Relaxed structures: amorphous Ge30Te50S20

A learned potential made each cell by melting and quenching, and DFT then relaxed it at 0 K.

A cell of the glass, with its volume free (30 Ge, 20 S and 50 Te atoms), relaxed in r2SCAN+rVV10:
100
Lattice="14.7726 0 0 0 14.7726 0 0 0 14.7726" pbc="T T T"
Te 1.793 10.646 0.44
Te 12.648 13.608 0.488
S 5.633 11.461 0.611
Ge 12.509 4.706 1.23
Ge 14.466 6.27 1.337
Te 8.526 13.677 1.331
Te 11.361 10.129 1.409
Ge 6.562 2.051 1.509
Te 4.952 4.098 1.702
S 2.282 14.339 1.67
Te 7.994 9.049 1.766
Ge 14.015 10.307 1.816
Ge 1.226 2.98 1.99
Ge 8.919 5.181 1.971
Te 9.003 2.604 2.242
Te 13.358 2.484 2.42
S 1.446 5.223 2.436
S 11.034 5.894 2.425
Te 3.044 9.009 2.769
Te 11.697 13.866 3.033
S 6.031 0.495 3.053
Te 14.023 7.993 3.184
Ge 2.199 1.128 3.341
Te 7.558 6.91 3.437
Te 10.741 11.246 3.83
Ge 4.467 1.629 4.201
Te 14.262 11.316 4.31
Te 5.384 4.101 4.394
Ge 1.967 10.528 4.625
S 3.357 12.334 4.8
Ge 1.117 5.708 4.927
Te 13.036 3.874 5.017
Te 0.291 14.693 5.143
Te 3.564 7.145 5.17
S 2.103 3.587 5.44
Te 10.638 7.934 5.434
Te 8.68 13.6 5.417
Te 7.146 10.719 5.551
Te 10.494 0.986 5.761
Ge 0.292 2.459 6.043
Ge 2.645 13.761 6.382
Te 4.543 0.718 6.618
Te 12.851 9.104 6.687
Te 2.279 9.051 6.759
Te 12.916 13.706 7.04
Te 8.805 9.078 7.15
Te 9.003 4.324 7.499
Te 12.803 4.953 7.805
Te 14.604 11.644 7.944
Ge 8.363 13.412 7.981
Ge 9.626 1.799 8.06
Te 6.394 11.625 8.063
S 0.262 2.075 8.238
Ge 12.441 7.462 8.691
S 7.85 0.679 8.835
Te 2.376 5.607 8.764
Te 2.255 12.946 8.834
S 6.05 6.693 8.863
S 5.594 3.144 9.085
Ge 0.2 4.166 9.056
Ge 7.129 4.765 9.283
Te 10.43 12.486 9.254
S 11.355 1.797 9.492
S 10.373 7.482 9.517
Te 4.912 14.093 9.645
Ge 3.923 4.083 10.231
Ge 10.374 5.151 10.183
S 14.11 7.651 10.26
Ge 11.125 14.623 10.631
Te 3.066 8.512 10.794
S 2.618 2.41 10.916
Te 13.564 11.326 10.923
Ge 5.324 7.161 10.969
S 8.248 4.756 11.161
Te 13.975 3.732 11.402
Ge 4.058 0.771 11.523
Te 4.245 10.879 11.494
Te 13.515 14.013 11.56
Te 7.36 8.508 11.944
S 4.747 5.217 11.988
Ge 13.616 6.258 11.981
Te 7.384 12.658 11.957
S 5.824 1.737 12.516
Te 9.771 0.74 12.64
S 2.849 14.198 12.867
Te 11.192 6.469 13.015
Ge 0.661 9.438 12.995
Te 9.5 11.228 13.009
Te 12.756 9.716 13.241
Te 0.852 6.738 13.731
Te 11.468 3.797 13.815
Ge 4.209 10.287 14.065
Te 1.647 2.83 14.223
Ge 10.262 13.457 14.187
Te 8.028 5.547 14.328
Ge 6.854 7.903 14.439
Ge 6.563 13.242 14.379
Ge 5.549 0.744 14.495
S 4.609 8.062 14.52
Ge 3.086 0.704 14.719

A cell of the glass, with its volume free (30 Ge, 20 S and 50 Te atoms), relaxed in r2SCAN+rVV10:
100
Lattice="14.7174 0 0 0 14.7174 0 0 0 14.7174" pbc="T T T"
Te 1.891 10.943 0.134
Te 14.035 1.421 0.206
Te 9.487 7.185 0.312
Te 12.799 9.829 0.406
Te 11.786 5.658 0.512
Ge 9.35 14.426 0.461
Te 5.76 10.789 0.734
Te 2.628 13.45 1.043
Ge 6.925 12.971 1.468
Te 10.136 1.922 1.594
Ge 12.798 7.643 1.847
S 9.109 12.774 1.958
Ge 0.777 4.348 2.125
Te 6.402 7.128 2.269
Te 0.707 7.051 2.469
Ge 0.676 0.407 2.61
Te 3.043 3.179 2.616
Te 0.567 10.508 2.671
S 13.586 13.697 3.074
Te 6.547 9.742 3.252
Ge 3.382 12.619 3.455
Te 13.691 3.188 3.626
Te 3.136 10.035 3.725
Te 5.764 13.668 3.72
Te 10.787 0.617 3.942
Te 10.509 10.367 3.869
Te 11.23 7.764 3.964
S 6.368 3.837 4.074
S 3.559 6.383 4.614
Ge 5.906 6.072 4.731
Ge 2.763 4.354 4.907
Te 8.323 0.664 5.204
Ge 14.185 13.212 5.213
Te 2.045 14.053 5.245
Ge 7.865 3.188 5.577
Ge 0.339 4.212 5.615
Te 14.486 10.532 5.611
Te 10.047 4.589 5.685
Ge 11.928 10.817 6.003
S 3.969 3.18 6.406
Te 13.672 6.341 6.351
Te 7.496 8.305 6.433
Te 11.722 13.354 6.641
Te 5.004 0.017 7.191
Te 8.781 12.502 7.22
Te 11.135 2.706 7.385
Te 4.97 8.642 7.517
Te 0.331 2.493 7.551
Te 4.959 11.987 7.656
Te 11.3 9.172 7.898
S 2.672 5.855 7.951
Ge 8.811 9.984 8.023
Ge 2.589 3.633 8.121
Te 6.942 3.283 8.173
S 1.622 8.854 8.336
S 14.377 11.947 8.695
Ge 6.788 0.578 8.994
Ge 9.38 3.573 9.12
Te 13.568 5.962 9.054
S 9.783 5.749 9.306
Ge 1.248 6.868 9.364
Ge 9.212 14.251 9.417
Te 1.927 14.388 9.513
Ge 3.224 12.113 9.715
Ge 1.172 10.568 9.766
Te 12.453 0.628 10.009
S 3.749 3.278 10.041
Ge 5.782 8.326 9.992
S 5.956 6.125 10.361
Te 8.016 9.538 10.462
Ge 13.41 12.922 10.516
S 11.461 11.734 10.639
Ge 3.573 1.117 10.855
S 5.705 0.516 11.049
Te 14.465 2.277 11.032
S 8.28 13.193 11.243
Te 9.147 2.337 11.376
S 2.046 6.639 11.448
Te 11.632 7.931 11.498
Ge 9.762 6.075 11.561
Te 3.85 9.212 11.64
Te 14.694 9.641 11.852
Te 4.727 11.818 11.855
Ge 2.305 4.331 12.045
Ge 7.303 6.091 12.171
Ge 10.114 12.462 12.27
Te 11.025 3.985 12.557
Te 0.157 12.49 12.67
Ge 0.677 0.537 12.804
S 2.859 1.392 12.973
Te 6.524 3.937 13.391
S 6.922 7.937 13.373
S 9.303 10.739 13.493
S 10.948 14.052 13.63
Ge 10.768 9.038 13.685
Te 4.111 5.163 14.092
Ge 4.789 7.873 14.336
Te 0.133 4.14 14.353
Te 1.259 7.161 14.465
S 7.185 14.445 14.502

A cell of the glass, with its volume free (30 Ge, 20 S and 50 Te atoms), relaxed in r2SCAN+rVV10:
100
Lattice="14.7125 0 0 0 14.7125 0 0 0 14.7125" pbc="T T T"
S 8.079 7.883 0.119
Te 3.183 2.869 0.345
Te 1.354 7.533 0.281
Ge 11.085 8.832 0.489
Te 13.896 0.721 0.634
Te 13.402 10.432 0.601
Ge 13.822 6.252 0.676
S 6.816 4.614 1.111
Te 2.8 13.731 1.14
S 14.351 4.175 1.155
Ge 9.347 11.345 1.502
Ge 1.515 1.342 1.616
Te 6.624 1.074 1.817
Te 10.166 2.582 1.777
Te 6.788 11.444 1.778
Ge 3.038 6.253 2.225
Te 4.299 8.762 2.248
Ge 8.377 7.875 2.336
S 12.799 7.141 2.432
Ge 14.637 8.634 2.572
Te 10.807 13.238 2.569
Ge 8.329 4.234 2.725
S 9.99 9.48 2.765
Ge 12.869 11.662 2.798
S 9.601 6.103 2.901
Ge 6.322 13.645 3.132
S 14.702 12.83 3.394
Te 3.784 13.158 3.628
Ge 6.346 8.314 3.703
Te 3.897 3.402 3.922
S 1.32 6.607 3.859
Te 12.157 3.768 3.972
Te 1.381 2.174 4.089
Te 12.894 1.172 4.614
S 2.283 10.19 4.562
S 5.977 6.386 4.795
Te 9.203 1.176 4.855
Te 12.903 10.026 4.879
Ge 0.427 11.379 5.128
Te 7.665 3.46 5.157
S 7.073 9.839 5.244
Ge 2.168 8.058 5.336
Te 7.621 13.722 5.399
S 13.753 4.75 5.699
Ge 4.18 6.786 6.121
Te 10.726 6.901 6.133
Te 4.026 0.799 6.48
Te 3.614 4.244 6.595
S 0.879 8.178 7.142
Ge 12.47 1.575 7.214
Ge 12.153 5.025 7.192
Ge 7.049 8.781 7.238
Te 0.508 12.863 7.267
Te 10.587 10.828 7.443
S 10.938 3.19 7.563
Te 8.42 6.498 7.644
Te 3.219 13.014 7.601
Ge 0.845 5.902 7.743
S 7.449 2.374 8.052
S 11.553 14.473 8.138
Te 0.073 2.097 8.363
Te 4.923 7.82 8.41
Te 12.244 8.909 8.439
Ge 5.627 1.157 8.509
Te 8.327 10.314 9.027
Ge 6.546 4.287 9.138
S 6.278 13.759 9.057
Te 13.216 5.894 9.463
Te 2.797 10.468 9.763
Te 2.539 6.018 9.873
Ge 9.288 7.805 10.071
Ge 12.078 0 10.351
Te 4.692 2.646 10.428
Ge 13.76 3.413 10.397
Te 13.408 10.557 10.471
Te 14.694 14.415 10.561
S 8.298 4.387 10.788
Te 11.475 2.386 11.157
Ge 2.32 8.285 11.165
S 7.31 7.867 11.294
Ge 5.845 13.889 11.266
Te 3.312 14.491 11.567
Ge 2.482 12.027 11.835
Te 10.736 12.969 11.76
Te 7.331 1.191 12.116
Ge 7.252 5.794 12.13
Te 6.338 11.471 12.118
Te 14.538 8.716 12.234
Te 0.731 3.483 12.337
Te 0.066 12.535 12.735
Te 4.755 5.31 12.768
Te 4.223 8.04 13.043
Te 12.366 6.514 13.185
Te 9.302 14.552 13.551
Te 4.14 11.253 13.754
Ge 13.418 3.051 14.099
Te 10.607 4.271 14.179
S 9.86 10.69 14.197
Ge 8.251 5.67 14.402
Ge 4.798 0.631 14.523

A cell of the glass, with its volume free (30 Ge, 20 S and 50 Te atoms), relaxed in r2SCAN+rVV10:
100
Lattice="14.8093 0 0 0 14.8093 0 0 0 14.8093" pbc="T T T"
Te 3.251 6.995 0.069
Ge 5.521 8.216 0.194
S 8.588 9.849 0.517
Ge 5.433 14.07 0.571
S 14.602 11.72 0.731
Ge 11.249 7.144 0.817
S 12.827 5.637 0.933
Ge 1.389 9.592 0.899
S 5.891 11.911 1.127
Ge 10.538 0.562 1.36
Te 1.82 3.675 1.797
S 9.367 6.436 1.828
Te 11.926 9.471 1.841
S 8.786 1.871 1.939
Te 9.885 12.927 2.011
Te 5.909 4.48 2.212
Ge 8.358 8.392 2.218
Ge 3.526 5.571 2.291
S 6.145 7.982 2.34
Te 12.552 1.828 2.477
S 5.767 14.805 2.654
Te 2.328 12.709 2.939
Ge 14.699 11.727 3.024
Ge 5.266 2.146 3.242
Te 14.376 9.185 3.692
Ge 3.58 8.941 3.843
Te 2.737 2.157 3.946
Ge 8.96 1.452 4.142
S 2.916 6.687 4.126
Te 14.058 4.948 4.38
Te 9.157 9.389 4.438
Ge 14.369 0.574 4.59
Ge 11.206 2.388 4.65
Te 13.118 13.003 4.551
Te 11.358 4.997 4.699
Te 9.374 13.74 4.668
Te 7.08 11.204 4.924
Te 6.772 2.174 5.421
Ge 2.39 12.205 5.47
Te 1.648 9.686 5.764
Te 5.239 9.418 6.053
Te 12.571 1.245 6.528
Te 5.427 5.285 6.494
Te 11.871 8.191 6.535
Te 4.667 12.529 6.705
Te 1.053 14.037 6.822
Te 3.604 0.444 6.896
S 8.967 5.315 6.88
Ge 14.53 5.028 6.956
Te 1.831 3.515 7.236
Ge 7.358 6.902 7.323
S 0.699 7.034 7.396
Ge 10.787 6.247 7.788
Te 13.992 10.866 7.941
Te 9.395 11.053 7.879
Te 3.908 6.821 8.287
Ge 13.821 8.267 8.261
Te 8.578 14.459 8.336
Te 8.384 2.376 8.579
Te 12.527 4.504 8.637
Ge 5.641 2.521 8.816
Ge 7.959 9.214 9.336
Te 11.683 11.45 9.455
Te 2.11 3.909 9.952
Te 9.811 7.312 10.044
Te 5.966 6.916 10.105
Te 13.756 1.39 10.38
Te 5.11 0.455 10.52
Te 1.953 12.485 10.496
Te 1.733 1.273 10.662
Te 13.666 7.243 10.769
Te 8.846 13.811 11.01
Te 5.359 4.248 11.055
Ge 11.421 9.205 11.329
S 2.505 8.72 11.418
Te 8.764 10.367 11.746
Te 10.277 1.26 11.867
Ge 3.199 10.792 11.95
Ge 0.354 9.037 12.033
Te 14.499 11.598 11.978
S 5.425 10.921 12.143
Te 7.73 3.378 12.411
Ge 13.701 2.508 12.732
Ge 6.104 1.359 12.762
S 11.789 3.636 12.958
S 0.326 4.118 13.272
Ge 13.23 5.494 13.391
S 10.598 7.314 13.438
S 6.912 7.089 13.642
Ge 8.659 8.49 13.553
Te 10.894 12.371 13.809
Ge 11.468 0.066 13.908
S 7.124 14.567 13.986
Te 4.155 2.316 14.222
S 0.045 8.378 14.164
S 2.827 11.07 14.196
Te 14.03 0.413 14.291
Ge 12.947 10.539 14.339
Te 3.138 14.578 14.264
Ge 5.08 10.598 14.368

A cell of the glass, with its volume free (30 Ge, 20 S and 50 Te atoms), relaxed in r2SCAN+rVV10:
100
Lattice="14.6746 0 0 0 14.6746 0 0 0 14.6746" pbc="T T T"
Te 6.813 2.034 0.144
Te 13.808 4.027 0.078
Te 13.812 12.118 0.276
Ge 9.622 14.282 0.724
Ge 14.253 9.423 0.944
Te 1.582 4.902 0.962
Te 4.014 1.477 1.062
Te 1.696 12.829 1.107
Te 11.823 5.635 1.163
Te 7.089 14.151 1.332
Ge 7.368 11.256 1.406
S 5.078 10.798 1.824
Te 1.905 8.782 1.878
Te 14.51 1.349 2.422
Te 7.487 5.672 2.411
Te 10.489 3.621 2.471
S 12.87 8.692 2.561
Te 4.776 5.592 2.699
Ge 12.631 12.463 2.665
Te 9.069 9.349 2.93
Te 10.907 14.317 3.024
Ge 4.618 2.976 3.077
Ge 1.14 3.566 3.163
Ge 11.503 10.346 3.211
Ge 5.16 10.648 4.023
Te 6.761 2.042 4.285
Ge 0.932 0.015 4.421
Te 14.566 12.243 4.367
Te 3.506 14.16 4.431
S 2.874 3.107 4.533
S 14.303 4.446 4.489
S 6.539 12.309 4.565
S 5.898 8.649 4.74
Ge 13.211 2.339 4.751
Ge 7.583 4.477 4.77
S 3.253 10.641 5.203
Te 10.184 4.227 5.334
Te 2.265 6.671 5.501
Ge 10.868 7.038 5.504
Ge 9.029 9.681 5.603
Te 0.064 8.267 5.688
Te 11.551 10.435 5.824
Ge 3.97 8.621 5.911
S 0.172 1.155 6.149
S 8.714 7.606 6.274
Ge 7.547 11.551 6.433
Te 6.02 5.44 6.588
S 8.62 13.498 6.691
Ge 4.504 2.525 6.946
Te 3.74 14.477 7.131
Te 12.129 14.054 7.361
Te 13.685 4.091 8.028
S 4.249 8.282 8.108
S 6.053 11.63 8.138
S 2.745 3.558 8.244
Te 11.429 7.448 8.222
Ge 14.045 7.984 8.2
Te 1.491 11.491 8.256
Te 9.446 3.434 8.526
Ge 9.95 13.156 8.486
S 9.996 10.945 8.814
Ge 7.193 4.85 9.049
Ge 5.648 9.691 9.147
Ge 11.49 4.944 9.158
Te 6.021 2.269 9.283
Te 0.465 5.966 9.419
Te 14.013 10.259 9.461
Te 0.806 0.855 9.599
Ge 13.074 14.547 9.691
S 7.493 8.72 9.925
Ge 3.871 3.54 10.117
Ge 2.962 11.657 10.405
S 11.898 1.649 10.461
Te 4.358 13.867 10.468
Te 8.898 14.334 10.583
Ge 8.769 10.48 10.69
Te 4.412 6.066 10.838
S 4.462 10.07 11.017
S 12.635 12.949 11.124
Ge 13.876 2.718 11.25
Te 9.219 6.145 11.495
Te 10.804 9.173 11.734
Te 11.804 5.186 11.752
S 1.487 11.605 12.101
Ge 1.396 0.674 12.156
Te 7.726 3.868 12.248
Ge 11.228 14.55 12.224
Ge 7.985 12.335 12.315
Te 2.829 2.847 12.409
Te 1.59 7.107 12.662
S 14.146 1.242 13.146
Te 5.68 5.435 13.223
Te 4.89 13.448 13.198
Ge 2.324 13.328 13.282
Te 13.712 8.122 13.452
Te 10.291 12.224 13.916
Te 7.229 9.464 14.036
Te 3.156 8.865 14.137
Te 9.849 1.937 14.282
Te 9.788 8.52 14.3

A cell of the glass, with its volume free (30 Ge, 20 S and 50 Te atoms), relaxed in r2SCAN+rVV10:
100
Lattice="14.7415 0 0 0 14.7415 0 0 0 14.7415" pbc="T T T"
Ge 12.565 5.017 0.061
Te 13.836 7.304 0.249
Te 8.948 8.668 0.323
Ge 8.982 2.134 0.41
Ge 6.664 4.812 0.394
Ge 6.317 11.088 0.438
S 8.861 4.364 0.467
Te 11.063 10.411 0.598
Te 1.024 10.553 0.788
Te 10.148 12.989 0.769
Te 4.354 13.205 1.064
Te 6.867 1.029 1.314
S 10.938 1.584 1.321
S 5.167 9.353 1.496
Te 13.146 13.672 1.748
Te 3.064 4.945 1.863
S 11.688 5.078 2.128
Te 2.18 2.247 2.252
Ge 2.298 12.226 2.348
Te 5.646 5.315 2.736
Ge 14.384 7.078 2.855
Te 8.581 7.883 2.92
Ge 11.074 3.065 2.955
Te 0.811 14.277 3.076
Te 2.023 8.124 3.204
Ge 6.44 9.352 3.297
S 12.626 8.357 3.382
S 8.992 3.277 3.738
Te 14.61 4.859 4.301
S 3.176 11.508 4.293
Te 7.04 11.664 4.405
Te 4.74 1.57 4.495
Te 12.757 1.978 4.609
Te 11.432 14.264 4.773
Ge 1.657 10.005 4.949
S 5.335 8.432 5.026
S 14.438 11.102 4.961
S 10.86 6.068 5.347
Ge 12.974 9.419 5.306
Te 10.761 10.729 5.359
Ge 9.417 4.389 5.606
S 7.535 5.599 5.795
Te 3.45 5.538 5.861
Te 6.786 0.624 6.165
S 1.281 2.271 6.2
Ge 12.883 5.571 6.174
Ge 3.38 2.963 6.263
Ge 6.225 10.039 6.335
Ge 1.767 14.74 6.3
S 9.801 2.954 7.246
Te 13.757 7.842 7.217
Te 2.34 9.104 7.319
Te 10.346 14.233 7.362
Te 8.15 8.722 7.537
Ge 7.556 2.537 7.784
Ge 10.923 11.723 7.769
Ge 7.024 4.973 7.875
Ge 0.588 11.873 7.981
Te 14.296 14.513 7.961
Te 4.436 10.799 8.121
Te 12.849 3.897 8.165
Te 4.634 5.929 8.324
Te 3.855 14.665 8.318
Te 4.164 2.674 8.745
Te 0.579 4.907 8.798
Ge 8.975 10.71 8.958
Te 7.094 12.523 9.2
Te 13.047 10.979 9.286
Te 8.681 5.826 9.68
Te 7.808 1.483 10.108
Ge 0.073 0.244 10.542
Te 1.818 11.598 10.464
Ge 2.483 14.109 10.511
Te 10.809 14.114 10.708
S 13.507 2.048 11.133
Ge 14.611 5.784 11.129
Ge 13.196 13.042 11.091
Te 7.493 4.005 11.383
Te 12.399 7.089 11.531
Te 1.598 7.682 11.454
Te 9.435 10.195 11.489
Ge 7.261 11.649 11.683
S 4.091 14.24 12.044
Te 2.324 2.659 12.245
Ge 14.671 3.57 12.401
Te 4.326 5.079 12.407
Te 10.938 5.119 12.713
Te 5.31 10.341 12.729
S 7.409 13.493 12.931
S 13.112 11.793 12.968
S 9.518 1.526 13.073
Ge 9.61 14.008 13.067
Te 6.572 6.648 13.32
Ge 3.025 12.537 13.349
S 1.088 14.202 13.636
Te 2.396 6.486 13.882
Te 5.53 2.649 14.104
Ge 14.512 12.642 14.523
Ge 3.011 1.13 14.572
S 14.031 3.343 14.559
